Relaxed structures: P41212 Ti5Si4(001) on P63/mmc Mg(0001)

3 cells of Ti5Si4(001) on 15 of Mg(0001), with [110] along [11-20]; the film is strained by −0.2% and −4.0% in the plane and +1.2% along its normal. The learned potential PET-MAD placed the film on the substrate, for up to three pairs of terminations. DFT then relaxed up to 6 Å on each side of the interface, with the rest of the substrate held and the rest of the film rigid, and the same atoms of each slab alone.

The interface (75 Mg, 48 Si and 60 Ti atoms), relaxed in r2SCAN+rVV10:
183
Lattice="-9.4253 0 0 4.7126 -13.6042 0 0 0 38.4" pbc="T T F"
Mg -3.142 -12.697 7.216
Mg 0 -12.697 7.216
Mg 3.142 -12.697 7.216
Mg -4.713 -9.976 7.216
Mg -1.571 -9.976 7.216
Mg 1.571 -9.976 7.216
Mg -6.283 -7.255 7.216
Mg -3.142 -7.255 7.216
Mg 0 -7.255 7.216
Mg -4.712 -4.534 7.216
Mg -1.571 -4.534 7.216
Mg 1.571 -4.534 7.216
Mg -6.283 -1.814 7.216
Mg -3.142 -1.814 7.216
Mg 0 -1.814 7.216
Mg -4.711 -11.791 9.833
Mg -1.57 -11.791 9.833
Mg 1.572 -11.791 9.833
Mg -6.282 -9.07 9.833
Mg -3.14 -9.07 9.833
Mg 0.001 -9.07 9.833
Mg -4.711 -6.35 9.833
Mg -1.57 -6.35 9.833
Mg 1.572 -6.35 9.833
Mg -6.282 -3.629 9.833
Mg -3.14 -3.629 9.833
Mg 0.001 -3.629 9.833
Mg -7.853 -0.908 9.833
Mg -4.711 -0.908 9.833
Mg -1.57 -0.908 9.833
Mg -3.142 -12.697 12.43
Mg 0 -12.697 12.43
Mg 3.142 -12.697 12.43
Mg -4.713 -9.976 12.43
Mg -1.571 -9.976 12.43
Mg 1.571 -9.976 12.43
Mg -6.284 -7.256 12.43
Mg -3.142 -7.256 12.43
Mg 0 -7.256 12.43
Mg -4.713 -4.535 12.43
Mg -1.571 -4.535 12.43
Mg 1.571 -4.535 12.43
Mg -6.284 -1.814 12.43
Mg -3.142 -1.814 12.43
Mg 0 -1.814 12.43
Mg -4.829 -6.233 14.786
Mg 1.632 -11.776 14.918
Mg -3.088 -9.23 14.891
Mg 0.121 -9.108 14.887
Mg -1.572 -6.465 14.874
Mg -4.677 -0.893 14.898
Mg -0.134 -3.663 14.991
Mg -6.348 -3.54 15.004
Mg -7.933 -0.914 15.026
Mg -4.724 -11.827 15.065
Mg -1.566 -0.928 15.09
Mg -6.136 -8.988 15.168
Mg 1.527 -6.372 15.256
Mg -3.194 -3.646 15.342
Mg -1.505 -11.863 15.526
Mg -3.498 -7.29 16.989
Mg 1.393 -13.423 17.407
Mg -1.294 -9.069 17.435
Mg 1.367 -4.258 17.441
Mg 1.562 -10.085 17.479
Mg -5.178 -4.815 17.506
Mg -6.158 -1.158 17.467
Mg -1.451 -5.257 17.555
Mg -4.464 -10.22 17.741
Mg -4.53 -13.326 17.81
Mg -0.789 -11.832 18.724
Mg 0.757 -7.246 18.657
Mg -3.769 -2.703 18.765
Mg -0.596 -2.623 18.761
Mg -5.512 -7.402 18.901
Ti 2.466 -11.785 19.7
Si -2.433 -9.958 19.698
Ti -2.343 -7.26 19.68
Si -6.96 -5.355 19.664
Ti -6.976 -2.746 19.723
Si -2.18 -0.756 19.666
Si -7.041 -0.134 19.917
Si 2.38 -9.249 19.988
Si -2.298 -4.666 20.037
Ti -0.035 -9.53 20.41
Ti 0.105 -4.952 20.41
Ti -4.608 -0.427 20.39
Ti -4.678 -9.496 20.616
Ti -4.65 -4.976 20.571
Ti 0.09 -0.419 20.664
Si -5.057 -11.774 21.316
Si 0.497 -11.792 21.312
Si -0.36 -7.254 21.254
Si -5.04 -2.702 21.29
Si -4.219 -7.245 21.376
Si 0.5 -2.732 21.356
Ti -2.276 -11.815 21.691
Ti 2.436 -7.267 21.67
Ti -2.259 -2.704 21.687
Ti 2.447 -13.343 22.082
Ti -2.285 -8.811 22.069
Ti -6.97 -4.278 22.07
Ti 2.414 -10.411 22.535
Ti -2.267 -5.871 22.534
Ti -6.987 -1.335 22.514
Si 0.565 -5.831 22.846
Si -4.133 -10.375 22.924
Si -0.395 -10.373 22.937
Si -4.148 -1.27 22.862
Si -5.09 -5.837 23.015
Si -0.372 -1.327 23.029
Ti 0.029 -8.12 23.636
Ti -4.684 -12.664 23.67
Ti 0.069 -12.651 23.695
Ti -4.646 -8.137 23.709
Ti -4.678 -3.567 23.653
Ti 0.07 -3.615 23.71
Si -2.284 -13.044 24.222
Si 2.42 -8.505 24.22
Si -2.288 -3.966 24.222
Si 2.427 -12.197 24.394
Si -2.28 -7.663 24.388
Si -6.996 -3.128 24.388
Ti -2.261 -10.362 24.749
Ti -7.002 -5.825 24.739
Ti -2.292 -1.291 24.742
Ti -5.352 -10.35 25.18
Ti -0.639 -5.815 25.18
Ti -5.352 -1.281 25.18
Ti 1.007 -10.351 25.591
Ti -3.706 -5.817 25.591
Ti -8.419 -1.282 25.591
Si -3.715 -12.187 25.959
Si 0.997 -7.652 25.959
Si -3.715 -3.117 25.959
Si 1.009 -13.035 26.125
Si -3.704 -8.5 26.125
Si 1.009 -3.966 26.125
Ti -1.348 -12.677 26.625
Ti -6.061 -8.142 26.625
Ti -1.348 -3.607 26.625
Ti 3.4 -12.649 26.7
Ti -1.312 -8.115 26.7
Ti -6.025 -3.58 26.7
Si -0.904 -10.38 27.333
Si -5.616 -5.846 27.333
Si -0.904 -1.311 27.333
Si 2.855 -10.363 27.47
Si -1.857 -5.828 27.47
Si -6.57 -1.293 27.47
Ti -3.724 -10.392 27.83
Ti 0.989 -5.857 27.83
Ti -3.724 -1.322 27.83
Ti -3.733 -13.354 28.257
Ti 0.98 -8.819 28.257
Ti -3.733 -4.284 28.257
Ti 0.965 -11.761 28.72
Ti -3.748 -7.226 28.72
Ti -8.461 -2.692 28.72
Si -1.769 -11.814 28.977
Si -6.481 -7.279 28.977
Si -1.769 -2.744 28.977
Si 3.805 -11.781 29.07
Si -0.908 -7.247 29.07
Si -5.621 -2.712 29.07
Ti -1.403 -9.506 29.777
Ti -6.116 -4.971 29.777
Ti -1.403 -0.436 29.777
Ti 3.25 -9.52 29.868
Ti -1.462 -4.986 29.868
Ti -6.175 -0.451 29.868
Si -3.785 -9.216 30.405
Si 0.928 -4.681 30.405
Si -3.785 -0.146 30.405
Ti -3.626 -11.77 30.607
Ti 1.087 -7.235 30.607
Ti -3.626 -2.7 30.607
Si 0.898 -9.84 30.727
Si -3.815 -5.305 30.727
Si -8.527 -0.77 30.727
Ti -0.6 -11.822 31.212
Ti -5.313 -7.287 31.212
Ti -0.6 -2.752 31.212

The strained slab of P41212 Ti5Si4(001) alone (48 Si and 60 Ti atoms), relaxed in r2SCAN+rVV10:
108
Lattice="-9.4253 0 0 4.7126 -13.6042 0 0 0 25.6" pbc="T T F"
Si -2.307 -9.825 6.951
Si -7.019 -5.29 6.951
Si -2.307 -0.756 6.951
Ti 2.381 -11.804 7.095
Ti -2.332 -7.27 7.095
Ti -7.045 -2.735 7.095
Si 2.392 -9.287 7.343
Si -2.32 -4.753 7.342
Si -7.033 -0.218 7.342
Ti -4.619 -9.49 7.806
Ti 0.094 -4.955 7.806
Ti -4.619 -0.42 7.806
Ti -0.008 -9.525 7.863
Ti -4.72 -4.99 7.863
Ti -0.008 -0.455 7.863
Si -5.074 -11.785 8.626
Si -0.362 -7.25 8.626
Si -5.074 -2.715 8.626
Si 0.448 -11.797 8.703
Si -4.265 -7.263 8.703
Si 0.448 -2.728 8.703
Ti -2.292 -11.766 8.935
Ti 2.421 -7.231 8.935
Ti -2.292 -2.697 8.935
Ti 2.418 -13.335 9.441
Ti -2.295 -8.801 9.441
Ti -7.007 -4.266 9.441
Ti 2.403 -10.434 9.903
Ti -2.309 -5.899 9.903
Ti -7.022 -1.364 9.903
Si -4.169 -10.362 10.218
Si 0.544 -5.827 10.218
Si -4.169 -1.292 10.218
Si -0.413 -10.382 10.331
Si -5.126 -5.847 10.331
Si -0.413 -1.312 10.331
Ti -4.704 -12.655 11.005
Ti 0.009 -8.12 11.005
Ti -4.704 -3.585 11.005
Ti 0.047 -12.669 11.068
Ti -4.666 -8.134 11.068
Ti 0.047 -3.599 11.068
Si -2.312 -13.036 11.562
Si 2.401 -8.502 11.562
Si -2.312 -3.967 11.562
Si 2.41 -12.207 11.75
Si -2.302 -7.672 11.75
Si -7.015 -3.137 11.75
Ti -2.302 -10.361 12.097
Ti -7.014 -5.826 12.097
Ti -2.302 -1.292 12.097
Ti -5.372 -10.357 12.531
Ti -0.66 -5.822 12.531
Ti -5.372 -1.287 12.531
Ti 0.986 -10.358 12.942
Ti -3.726 -5.823 12.942
Ti -8.439 -1.288 12.942
Si -3.736 -12.193 13.311
Si 0.977 -7.659 13.311
Si -3.736 -3.124 13.311
Si 0.989 -13.042 13.477
Si -3.724 -8.507 13.477
Si 0.989 -3.972 13.477
Ti -1.368 -12.683 13.976
Ti -6.081 -8.149 13.976
Ti -1.368 -3.614 13.976
Ti 3.38 -12.656 14.052
Ti -1.333 -8.121 14.052
Ti -6.045 -3.587 14.052
Si -0.924 -10.387 14.684
Si -5.636 -5.852 14.684
Si -0.924 -1.317 14.684
Si 2.835 -10.369 14.822
Si -1.878 -5.835 14.822
Si -6.59 -1.3 14.822
Ti -3.744 -10.398 15.182
Ti 0.969 -5.863 15.182
Ti -3.744 -1.329 15.182
Ti -3.753 -13.36 15.609
Ti 0.96 -8.826 15.609
Ti -3.753 -4.291 15.609
Ti 0.944 -11.768 16.071
Ti -3.768 -7.233 16.071
Ti -8.481 -2.698 16.071
Si -1.789 -11.82 16.329
Si -6.501 -7.285 16.329
Si -1.789 -2.751 16.329
Si 3.784 -11.788 16.421
Si -0.928 -7.253 16.421
Si -5.641 -2.718 16.421
Ti -1.423 -9.512 17.128
Ti -6.136 -4.978 17.128
Ti -1.423 -0.443 17.128
Ti 3.23 -9.527 17.219
Ti -1.483 -4.992 17.219
Ti -6.195 -0.458 17.219
Si -3.805 -9.223 17.757
Si 0.908 -4.688 17.757
Si -3.805 -0.153 17.757
Ti -3.646 -11.776 17.958
Ti 1.067 -7.241 17.958
Ti -3.646 -2.707 17.958
Si 0.878 -9.847 18.079
Si -3.835 -5.312 18.079
Si -8.548 -0.777 18.079
Ti -0.62 -11.829 18.564
Ti -5.333 -7.294 18.564
Ti -0.621 -2.759 18.564

The interface (75 Mg, 48 Si and 60 Ti atoms), relaxed in r2SCAN+rVV10:
183
Lattice="-9.4253 0 0 4.7126 -13.6042 0 0 0 38.4" pbc="T T F"
Mg -3.142 -12.697 7.228
Mg 0 -12.697 7.228
Mg 3.142 -12.697 7.228
Mg -4.713 -9.976 7.228
Mg -1.571 -9.976 7.228
Mg 1.571 -9.976 7.228
Mg -6.283 -7.255 7.228
Mg -3.142 -7.255 7.228
Mg 0 -7.255 7.228
Mg -4.712 -4.534 7.228
Mg -1.571 -4.534 7.228
Mg 1.571 -4.534 7.228
Mg -6.283 -1.814 7.228
Mg -3.142 -1.814 7.228
Mg 0 -1.814 7.228
Mg -4.711 -11.791 9.844
Mg -1.57 -11.791 9.844
Mg 1.572 -11.791 9.844
Mg -6.282 -9.07 9.844
Mg -3.14 -9.07 9.844
Mg 0.001 -9.07 9.844
Mg -4.711 -6.35 9.844
Mg -1.57 -6.35 9.844
Mg 1.572 -6.35 9.844
Mg -6.282 -3.629 9.844
Mg -3.14 -3.629 9.844
Mg 0.001 -3.629 9.844
Mg -7.853 -0.908 9.844
Mg -4.711 -0.908 9.844
Mg -1.57 -0.908 9.844
Mg -3.142 -12.697 12.441
Mg 0 -12.697 12.441
Mg 3.142 -12.697 12.441
Mg -4.713 -9.976 12.441
Mg -1.571 -9.976 12.441
Mg 1.571 -9.976 12.441
Mg -6.284 -7.256 12.441
Mg -3.142 -7.256 12.441
Mg 0 -7.256 12.441
Mg -4.713 -4.535 12.441
Mg -1.571 -4.535 12.441
Mg 1.571 -4.535 12.441
Mg -6.284 -1.814 12.441
Mg -3.142 -1.814 12.441
Mg 0 -1.814 12.441
Mg -4.834 -6.356 14.906
Mg -1.449 -6.373 14.897
Mg -1.603 -0.911 14.911
Mg -7.743 -0.827 14.888
Mg -3.204 -9.024 15.012
Mg 1.602 -6.352 15.04
Mg 0.042 -3.67 14.968
Mg -6.216 -3.585 15.019
Mg -4.722 -0.856 15.043
Mg 1.529 -11.791 15.147
Mg -0.018 -9.069 15.115
Mg 3.101 -9.096 15.104
Mg -3.101 -3.82 15.051
Mg -4.723 -11.839 15.195
Mg -1.617 -11.717 15.194
Mg 0.169 -1.675 17.104
Mg -3.102 -6.513 17.176
Mg -3.193 -2.01 17.309
Mg 0 -7.116 17.642
Mg -7.564 -4.556 17.581
Mg -4.776 -9.832 17.726
Mg -1.784 -9.523 17.682
Mg -6.164 -1.944 17.723
Mg 2.921 -12.919 17.781
Mg 1.484 -9.906 17.822
Mg -6.248 -7.194 17.859
Mg -0.286 -12.675 18.027
Mg -1.08 -4.264 18.007
Mg -3.498 -13.206 19.041
Mg -3.98 -4.473 19.205
Si -1.393 -1.683 19.288
Ti -3.797 -7.618 19.632
Ti 0.893 -2.697 19.672
Si -5.392 -11.293 19.895
Si -0.428 -10.487 19.851
Ti 1.643 -11.793 20.061
Si -1.8 -6.001 20.05
Ti 0.941 -5.828 20.104
Ti -3.834 -1.331 20.074
Ti -3.052 -10.387 20.159
Si -6.507 -1.309 20.275
Si -5.858 -6.176 20.451
Ti -6.165 -8.762 20.646
Ti -1.405 -8.351 21.044
Ti -6.167 -3.734 21.042
Ti -1.405 -3.56 21.032
Ti -1.166 -12.587 21.093
Ti 3.483 -13.552 21.239
Si 0.978 -7.878 21.646
Si -3.704 -12.375 21.667
Si -3.804 -3.287 21.732
Si -3.842 -8.723 21.847
Si 0.891 -4.062 21.817
Si 1.026 -13.294 21.926
Ti -3.79 -6.03 22.118
Ti -8.424 -1.476 22.243
Ti 0.783 -10.564 22.358
Ti -5.45 -10.673 22.473
Ti -0.682 -6.009 22.522
Ti -5.418 -1.472 22.606
Ti -7.103 -6.013 23.026
Ti -2.418 -10.537 23.134
Ti -2.403 -1.542 23.203
Si 2.42 -8.768 23.297
Si -2.272 -13.242 23.395
Si -2.329 -4.224 23.364
Si -2.331 -7.851 23.5
Si -7.045 -3.347 23.528
Si 2.413 -12.457 23.575
Ti -4.655 -12.82 24.036
Ti 0.036 -8.259 24.038
Ti -4.696 -3.729 24.082
Ti 0.008 -12.798 24.183
Ti -4.722 -8.291 24.161
Ti -0.023 -3.742 24.152
Si -5.157 -6.014 24.745
Si -0.447 -10.534 24.784
Si -0.405 -1.481 24.789
Si -4.277 -10.57 24.898
Si 0.479 -6.021 24.886
Si -4.261 -1.491 24.931
Ti 2.389 -10.548 25.291
Ti -2.324 -6.013 25.291
Ti -7.036 -1.479 25.291
Ti -2.341 -12.124 25.678
Ti 2.371 -7.59 25.678
Ti -2.341 -3.055 25.678
Ti -2.328 -9.143 26.064
Ti -7.041 -4.609 26.064
Ti -2.328 -0.074 26.064
Si 0.481 -9.146 26.436
Si -4.232 -4.612 26.436
Si -8.944 -0.077 26.436
Si -5.15 -9.153 26.59
Si -0.437 -4.618 26.59
Si -5.15 -0.084 26.59
Ti -4.724 -11.451 27.242
Ti -0.04 -11.421 27.198
Ti -4.753 -6.886 27.198
Ti -0.012 -6.916 27.242
Ti -4.724 -2.381 27.242
Ti -0.04 -2.352 27.198
Si 2.352 -11.833 27.823
Si -2.36 -7.298 27.823
Si -7.073 -2.763 27.823
Si -2.348 -10.929 27.951
Si -7.061 -6.394 27.951
Si -2.348 -1.859 27.951
Ti 2.321 -9.129 28.279
Ti -2.391 -4.594 28.279
Ti -7.104 -0.059 28.279
Ti -0.701 -9.13 28.742
Ti -5.413 -4.595 28.742
Ti -0.701 -0.06 28.742
Ti -3.779 -9.126 29.289
Ti 0.933 -4.591 29.289
Ti -3.779 -0.056 29.289
Si 0.905 -11.031 29.532
Si -3.807 -6.496 29.532
Si -8.52 -1.962 29.532
Si -3.8 -11.77 29.595
Si 0.913 -7.235 29.595
Si -3.8 -2.7 29.595
Ti 3.272 -11.434 30.223
Ti -1.441 -6.899 30.223
Ti -6.154 -2.365 30.223
Ti -1.418 -11.354 30.288
Ti -6.13 -6.819 30.288
Ti -1.418 -2.285 30.288
Si -5.931 -9.137 30.859
Si -1.219 -4.602 30.859
Si -5.931 -0.068 30.859
Ti 0.928 -9.152 31.125
Ti -3.785 -4.617 31.125
Ti -8.498 -0.082 31.125
Si -1.663 -9.115 31.234
Si -6.376 -4.581 31.234
Si -1.663 -0.046 31.234

The strained slab of P41212 Ti5Si4(001) alone (48 Si and 60 Ti atoms), relaxed in r2SCAN+rVV10:
108
Lattice="-9.4253 0 0 4.7126 -13.6042 0 0 0 25.6" pbc="T T F"
Ti 0.96 -12.051 6.987
Ti -3.753 -7.516 6.987
Ti 0.96 -2.982 6.987
Si 3.022 -10.622 7.409
Si -1.691 -6.087 7.409
Si -6.403 -1.553 7.409
Ti -3.738 -10.471 7.577
Ti 0.975 -5.936 7.577
Ti -3.738 -1.401 7.577
Si -1.105 -10.59 7.655
Si -5.818 -6.055 7.655
Si -1.105 -1.52 7.655
Ti -1.357 -12.911 8.389
Ti -6.07 -8.376 8.389
Ti -1.357 -3.842 8.389
Ti 3.313 -12.87 8.493
Ti -1.4 -8.335 8.493
Ti -6.112 -3.801 8.493
Si -3.746 -12.432 9.088
Si 0.967 -7.898 9.088
Si -3.746 -3.363 9.088
Si 0.941 -13.188 9.213
Si -3.771 -8.653 9.213
Si 0.941 -4.119 9.213
Ti 0.969 -10.569 9.386
Ti -3.744 -6.034 9.386
Ti -8.456 -1.499 9.386
Ti -5.384 -10.573 9.947
Ti -0.671 -6.038 9.947
Ti -5.384 -1.503 9.947
Ti -2.36 -10.558 10.408
Ti -7.073 -6.024 10.407
Ti -2.36 -1.489 10.407
Si -2.315 -13.294 10.744
Si 2.397 -8.759 10.744
Si -2.315 -4.224 10.744
Si 2.38 -12.395 10.904
Si -2.333 -7.86 10.904
Si -7.045 -3.325 10.904
Ti -4.687 -12.792 11.44
Ti 0.025 -8.257 11.44
Ti -4.687 -3.722 11.44
Ti -0.015 -12.804 11.516
Ti -4.727 -8.269 11.516
Ti -0.015 -3.734 11.516
Si -0.436 -10.538 12.135
Si -5.149 -6.004 12.135
Si -0.436 -1.469 12.135
Si -4.219 -10.548 12.264
Si 0.493 -6.013 12.264
Si -4.219 -1.478 12.264
Ti 2.401 -10.542 12.655
Ti -2.311 -6.007 12.655
Ti -7.024 -1.472 12.655
Ti -2.329 -12.118 13.042
Ti 2.384 -7.584 13.042
Ti -2.329 -3.049 13.042
Ti -2.316 -9.137 13.428
Ti -7.028 -4.602 13.428
Ti -2.316 -0.068 13.428
Si 0.493 -9.14 13.8
Si -4.219 -4.605 13.8
Si -8.932 -0.071 13.8
Si -5.138 -9.147 13.954
Si -0.425 -4.612 13.954
Si -5.138 -0.077 13.954
Ti -4.712 -11.445 14.606
Ti -0.028 -11.415 14.562
Ti -4.74 -6.88 14.562
Ti 0.001 -6.91 14.606
Ti -4.712 -2.375 14.606
Ti -0.028 -2.346 14.562
Si 2.365 -11.827 15.187
Si -2.348 -7.292 15.187
Si -7.061 -2.757 15.187
Si -2.336 -10.923 15.314
Si -7.048 -6.388 15.314
Si -2.336 -1.853 15.314
Ti 2.334 -9.123 15.643
Ti -2.379 -4.588 15.643
Ti -7.092 -0.053 15.643
Ti -0.688 -9.123 16.105
Ti -5.401 -4.589 16.105
Ti -0.688 -0.054 16.105
Ti -3.767 -9.12 16.653
Ti 0.946 -4.585 16.653
Ti -3.767 -0.05 16.653
Si 0.918 -11.025 16.895
Si -3.795 -6.49 16.895
Si -8.508 -1.956 16.895
Si -3.788 -11.764 16.959
Si 0.925 -7.229 16.959
Si -3.788 -2.694 16.959
Ti 3.284 -11.428 17.586
Ti -1.429 -6.893 17.586
Ti -6.141 -2.358 17.586
Ti -1.405 -11.348 17.652
Ti -6.118 -6.813 17.652
Ti -1.405 -2.279 17.652
Si -5.919 -9.131 18.223
Si -1.207 -4.596 18.223
Si -5.919 -0.061 18.223
Ti 0.94 -9.146 18.488
Ti -3.773 -4.611 18.488
Ti -8.485 -0.076 18.488
Si -1.651 -9.109 18.597
Si -6.363 -4.575 18.597
Si -1.651 -0.04 18.597

The interface (75 Mg, 48 Si and 60 Ti atoms), relaxed in r2SCAN+rVV10:
183
Lattice="-9.4253 0 0 4.7126 -13.6042 0 0 0 38.4" pbc="T T F"
Mg -3.142 -12.697 7.255
Mg 0 -12.697 7.255
Mg 3.142 -12.697 7.255
Mg -4.713 -9.976 7.255
Mg -1.571 -9.976 7.255
Mg 1.571 -9.976 7.255
Mg -6.283 -7.255 7.255
Mg -3.142 -7.255 7.255
Mg 0 -7.255 7.255
Mg -4.712 -4.534 7.255
Mg -1.571 -4.534 7.255
Mg 1.571 -4.534 7.255
Mg -6.283 -1.814 7.255
Mg -3.142 -1.814 7.255
Mg 0 -1.814 7.255
Mg -4.711 -11.791 9.871
Mg -1.57 -11.791 9.871
Mg 1.572 -11.791 9.871
Mg -6.282 -9.07 9.871
Mg -3.14 -9.07 9.871
Mg 0.001 -9.07 9.871
Mg -4.711 -6.35 9.871
Mg -1.57 -6.35 9.871
Mg 1.572 -6.35 9.871
Mg -6.282 -3.629 9.871
Mg -3.14 -3.629 9.871
Mg 0.001 -3.629 9.871
Mg -7.853 -0.908 9.871
Mg -4.711 -0.908 9.871
Mg -1.57 -0.908 9.871
Mg -3.142 -12.697 12.469
Mg 0 -12.697 12.469
Mg 3.142 -12.697 12.469
Mg -4.713 -9.976 12.469
Mg -1.571 -9.976 12.469
Mg 1.571 -9.976 12.469
Mg -6.284 -7.256 12.469
Mg -3.142 -7.256 12.469
Mg 0 -7.256 12.469
Mg -4.713 -4.535 12.469
Mg -1.571 -4.535 12.469
Mg 1.571 -4.535 12.469
Mg -6.284 -1.814 12.469
Mg -3.142 -1.814 12.469
Mg 0 -1.814 12.469
Mg -3.101 -3.672 14.841
Mg -3.113 -8.972 14.925
Mg -7.966 -0.833 14.93
Mg 1.458 -11.944 14.957
Mg -1.39 -6.319 15.041
Mg 1.701 -6.337 15.017
Mg -4.886 -0.842 14.993
Mg -4.886 -11.755 15.108
Mg -0.012 -9.153 15.105
Mg -6.243 -9.014 15.085
Mg -6.184 -3.661 15.08
Mg -1.611 -1.009 15.144
Mg 0.096 -3.586 15.201
Mg -1.741 -11.715 15.419
Mg -4.578 -6.289 15.365
Mg -3.798 -2.223 17.267
Mg 1.998 -10.568 17.382
Mg -7.005 -2.089 17.423
Mg 0.948 -7.796 17.537
Mg -1.873 -4.411 17.512
Mg -3.726 -10.08 17.566
Mg -2.608 -7.334 17.636
Mg -3.737 -13.01 17.689
Mg 1.176 -4.865 17.814
Mg 2.613 -13.449 17.914
Mg -0.524 -13.014 18.189
Mg -5.563 -7.798 18.159
Mg -5.279 -4.742 18.45
Mg -0.234 -2.118 18.611
Mg -0.786 -9.802 18.666
Si -5.515 -11.278 19.241
Si -0.698 -6.532 19.297
Si -5.371 -2.067 19.408
Ti -2.833 -11.383 20.036
Ti -2.842 -2.255 20.005
Ti 1.997 -9.653 20.061
Ti 1.906 -6.665 20.054
Ti -2.817 -5.283 20.097
Ti -7.415 -0.688 20.096
Ti -2.602 -8.176 20.648
Ti -7.344 -3.609 20.63
Ti 2.055 -12.67 20.695
Si -4.694 -12.864 20.849
Si -0.907 -3.748 20.761
Si -0.885 -12.75 20.885
Si -5.586 -8.211 20.866
Si 0.067 -8.232 20.894
Si -4.681 -3.721 21.033
Ti -0.385 -1.492 21.645
Ti -5.123 -10.517 21.716
Ti -0.385 -10.48 21.653
Ti -5.095 -5.974 21.688
Ti -0.404 -5.971 21.777
Ti -5.106 -1.417 21.814
Si -2.775 -10.085 22.297
Si -7.473 -5.516 22.331
Si -2.751 -1.015 22.301
Si 1.929 -10.848 22.396
Si -2.777 -6.361 22.419
Si -7.495 -1.817 22.417
Ti -2.813 -12.752 22.786
Ti 1.908 -8.202 22.804
Ti -2.783 -3.69 22.807
Ti 0.329 -12.747 23.183
Ti -4.393 -8.226 23.185
Ti 0.306 -3.688 23.174
Ti 3.354 -12.742 23.622
Ti -1.354 -8.223 23.632
Ti -6.053 -3.674 23.641
Si -1.334 -10.941 23.993
Si -6.044 -6.402 24.006
Si -1.331 -1.866 23.997
Si 3.367 -10.051 24.132
Si -1.348 -5.525 24.155
Si -6.066 -0.978 24.16
Ti 0.98 -10.46 24.731
Ti -3.705 -10.44 24.679
Ti -3.733 -5.929 24.741
Ti 1.008 -5.902 24.688
Ti -8.451 -1.393 24.739
Ti -3.705 -1.37 24.682
Si -4.153 -12.727 25.373
Si 0.559 -8.192 25.373
Si -4.153 -3.657 25.373
Si 1.49 -12.74 25.519
Si -3.223 -8.205 25.519
Si -7.935 -3.67 25.519
Ti -1.315 -12.729 25.897
Ti -6.027 -8.194 25.897
Ti -1.315 -3.66 25.897
Ti -1.327 -9.761 26.274
Ti -6.04 -5.226 26.274
Ti -1.327 -0.692 26.274
Ti 3.384 -11.325 26.667
Ti -1.329 -6.79 26.667
Ti -6.042 -2.256 26.667
Si -3.236 -11.318 27.03
Si 1.477 -6.783 27.03
Si -3.236 -2.248 27.03
Si 0.598 -11.323 27.183
Si -4.115 -6.788 27.183
Si 0.598 -2.254 27.183
Ti -3.745 -13.582 27.827
Ti 0.967 -9.048 27.827
Ti -3.745 -4.513 27.827
Ti -3.713 -9.099 27.878
Ti 1 -4.564 27.878
Ti -3.713 -0.029 27.878
Si -6.075 -9.477 28.448
Si -1.363 -4.942 28.448
Si -6.075 -0.407 28.448
Si 3.358 -13.119 28.576
Si -1.355 -8.585 28.576
Si -6.067 -4.05 28.576
Ti -1.372 -11.312 28.796
Ti -6.085 -6.777 28.796
Ti -1.372 -2.242 28.796
Ti -4.44 -11.302 29.361
Ti 0.272 -6.768 29.361
Ti -4.44 -2.233 29.361
Ti 1.857 -11.291 29.683
Ti -2.856 -6.756 29.683
Ti -7.568 -2.221 29.683
Si -2.733 -13.083 30.217
Si 1.98 -8.548 30.217
Si -2.733 -4.013 30.217
Si -2.719 -9.562 30.298
Si -7.432 -5.027 30.298
Si -2.719 -0.492 30.298
Ti -5.09 -9.123 30.81
Ti -0.377 -4.588 30.81
Ti -5.09 -0.053 30.81
Ti 4.353 -13.457 30.879
Ti -0.36 -8.922 30.879
Ti -5.072 -4.387 30.879
Si -0.29 -11.292 31.192
Si -5.002 -6.757 31.192
Si -0.29 -2.222 31.192
